Relaxed surfaces of PtGaSi (R-3m)

Miller indices refer to the conventional cell with roughly a = 4.1 Å, c = 20.3 Å. A slab's termination, or an adsorbate's site, needn't be the most stable one. Unless it was free, the lattice is the bulk crystal's, which may come from another functional.

A (0001) slab (4 Ga, 4 Pt and 4 Si atoms), relaxed in RPBE with the first 6 atoms held:
12
Lattice="4.1729 0 0 -2.0865 3.6139 0 0 0 26.4637" pbc="T T F"
Ga 2.086 1.205 10.594
Pt 0 2.409 11.496
Ga 0 0 12.398
Si 0 2.409 14.066
Pt 0 0 14.974
Si 2.086 1.205 15.882
Si 0 0 7.353
Pt 2.086 1.205 8.028
Si 0 2.409 8.921
Ga 0 0 17.568
Pt 2.086 1.205 18.429
Ga 0 2.409 19.457

A (0001) slab with H added as an adsorbate (12 Ga, 1 H, 12 Pt and 12 Si atoms), relaxed in RPBE with the first 27 atoms held:
37
Lattice="0 7.2277 0 -6.2594 3.6139 0 0 0 26.4637" pbc="T T F"
Ga -4.173 2.409 5.756
Ga 0 2.409 5.756
Ga -2.086 6.023 5.756
Pt -2.086 1.205 6.785
Pt -4.173 4.818 6.785
Pt 0 4.818 6.785
Ga 0 0 7.646
Ga -2.086 3.614 7.646
Ga -4.173 7.228 7.646
Si -2.086 1.205 9.332
Si -4.173 4.818 9.332
Si 0 4.818 9.332
Pt 0 0 10.24
Pt -2.086 3.614 10.24
Pt -4.173 7.228 10.24
Si -4.173 2.409 11.148
Si 0 2.409 11.148
Si -2.086 6.023 11.148
Ga 0 0 12.816
Ga -2.086 3.614 12.816
Ga -4.173 7.228 12.816
Pt -4.173 2.409 13.718
Pt 0 2.409 13.718
Pt -2.086 6.023 13.718
Ga -2.086 1.205 14.62
Ga -4.173 4.818 14.62
Ga 0 4.818 14.62
Si -4.185 2.416 16.331
Si 0 2.395 16.331
Si -2.074 6.03 16.331
Pt -2.085 1.204 17.167
Pt -4.174 4.818 17.167
Pt 0 4.82 17.167
Si -2.086 3.614 17.828
Si -4.173 7.228 17.828
Si 0 0 17.868
H -0.003 0.002 19.373

A (0001) slab with H added as an adsorbate (12 Ga, 1 H, 12 Pt and 12 Si atoms), relaxed in RPBE with the first 27 atoms held:
37
Lattice="0 7.2277 0 -6.2594 3.6139 0 0 0 26.4637" pbc="T T F"
Si 0 0 6.103
Si -2.086 3.614 6.103
Si -4.173 7.228 6.103
Pt -2.086 1.205 6.778
Pt -4.173 4.818 6.778
Pt 0 4.818 6.778
Si -4.173 2.409 7.671
Si 0 2.409 7.671
Si -2.086 6.023 7.671
Ga -2.086 1.205 9.344
Ga -4.173 4.818 9.344
Ga 0 4.818 9.344
Pt -4.173 2.409 10.246
Pt 0 2.409 10.246
Pt -2.086 6.023 10.246
Ga 0 0 11.148
Ga -2.086 3.614 11.148
Ga -4.173 7.228 11.148
Si -4.173 2.409 12.816
Si 0 2.409 12.816
Si -2.086 6.023 12.816
Pt 0 0 13.724
Pt -2.086 3.614 13.724
Pt -4.173 7.228 13.724
Si -2.086 1.205 14.632
Si -4.173 4.818 14.632
Si 0 4.818 14.632
Ga -6.154 3.676 16.308
Ga -2.194 3.676 16.309
Ga -4.174 7.105 16.308
Pt -2.088 1.205 17.122
Pt -0.001 4.82 17.122
Pt -4.175 4.819 17.618
Ga -0.114 2.475 18.162
Ga -1.974 6.089 18.163
Ga -4.174 9.507 18.163
H -4.177 4.821 19.23

A (0001) slab with CO added as an adsorbate (1 C, 12 Ga, 1 O, 12 Pt and 12 Si atoms), relaxed in RPBE with the first 27 atoms held:
38
Lattice="0 7.2277 0 -6.2594 3.6139 0 0 0 26.4637" pbc="T T F"
Ga -4.173 2.409 5.756
Ga 0 2.409 5.756
Ga -2.086 6.023 5.756
Pt -2.086 1.205 6.785
Pt -4.173 4.818 6.785
Pt 0 4.818 6.785
Ga 0 0 7.646
Ga -2.086 3.614 7.646
Ga -4.173 7.228 7.646
Si -2.086 1.205 9.332
Si -4.173 4.818 9.332
Si 0 4.818 9.332
Pt 0 0 10.24
Pt -2.086 3.614 10.24
Pt -4.173 7.228 10.24
Si -4.173 2.409 11.148
Si 0 2.409 11.148
Si -2.086 6.023 11.148
Ga 0 0 12.816
Ga -2.086 3.614 12.816
Ga -4.173 7.228 12.816
Pt -4.173 2.409 13.718
Pt 0 2.409 13.718
Pt -2.086 6.023 13.718
Ga -2.086 1.205 14.62
Ga -4.173 4.818 14.62
Ga 0 4.818 14.62
Si -4.145 2.394 16.302
Si -2.11 6.008 16.301
Si -6.257 6.053 16.301
Pt -2.071 1.197 17.202
Pt -4.182 4.811 17.203
Pt -6.256 8.446 17.203
Si -2.083 3.613 17.847
Si -4.169 7.228 17.847
Si -6.256 3.614 17.871
C -6.24 3.609 19.728
O -6.232 3.606 20.889

A (0001) slab with CO added as an adsorbate (1 C, 12 Ga, 1 O, 12 Pt and 12 Si atoms), relaxed in RPBE with the first 27 atoms held:
38
Lattice="0 7.2277 0 -6.2594 3.6139 0 0 0 26.4637" pbc="T T F"
Si 0 0 6.103
Si -2.086 3.614 6.103
Si -4.173 7.228 6.103
Pt -2.086 1.205 6.778
Pt -4.173 4.818 6.778
Pt 0 4.818 6.778
Si -4.173 2.409 7.671
Si 0 2.409 7.671
Si -2.086 6.023 7.671
Ga -2.086 1.205 9.344
Ga -4.173 4.818 9.344
Ga 0 4.818 9.344
Pt -4.173 2.409 10.246
Pt 0 2.409 10.246
Pt -2.086 6.023 10.246
Ga 0 0 11.148
Ga -2.086 3.614 11.148
Ga -4.173 7.228 11.148
Si -4.173 2.409 12.816
Si 0 2.409 12.816
Si -2.086 6.023 12.816
Pt 0 0 13.724
Pt -2.086 3.614 13.724
Pt -4.173 7.228 13.724
Si -2.086 1.205 14.632
Si -4.173 4.818 14.632
Si 0 4.818 14.632
Ga -6.066 3.723 16.345
Ga -2.276 3.724 16.345
Ga -4.17 7.007 16.345
Pt -2.083 1.206 17.069
Pt -6.258 8.431 17.066
Pt -4.171 4.818 17.912
Ga -0.181 2.516 18.091
Ga -1.899 6.13 18.086
Ga -4.172 9.422 18.086
C -4.157 4.805 19.808
O -4.15 4.793 20.972

A (0001) slab (12 Ga, 12 Pt and 12 Si atoms), relaxed in RPBE with the first 27 atoms held:
36
Lattice="0 7.2277 0 -6.2594 3.6139 0 0 0 26.4637" pbc="T T F"
Si 0 0 6.103
Si -2.086 3.614 6.103
Si -4.173 7.228 6.103
Pt -2.086 1.205 6.778
Pt -4.173 4.818 6.778
Pt 0 4.818 6.778
Si -4.173 2.409 7.671
Si 0 2.409 7.671
Si -2.086 6.023 7.671
Ga -2.086 1.205 9.344
Ga -4.173 4.818 9.344
Ga 0 4.818 9.344
Pt -4.173 2.409 10.246
Pt 0 2.409 10.246
Pt -2.086 6.023 10.246
Ga 0 0 11.148
Ga -2.086 3.614 11.148
Ga -4.173 7.228 11.148
Si -4.173 2.409 12.816
Si 0 2.409 12.816
Si -2.086 6.023 12.816
Pt 0 0 13.724
Pt -2.086 3.614 13.724
Pt -4.173 7.228 13.724
Si -2.086 1.205 14.632
Si -4.173 4.818 14.632
Si 0 4.818 14.632
Ga -2.086 3.613 16.3
Ga -4.173 7.229 16.3
Ga -0.001 7.227 16.3
Pt -2.086 1.205 17.17
Pt -4.173 4.818 17.17
Pt 0 4.818 17.17
Ga -4.173 2.41 18.195
Ga -6.258 6.023 18.195
Ga -2.087 6.023 18.195
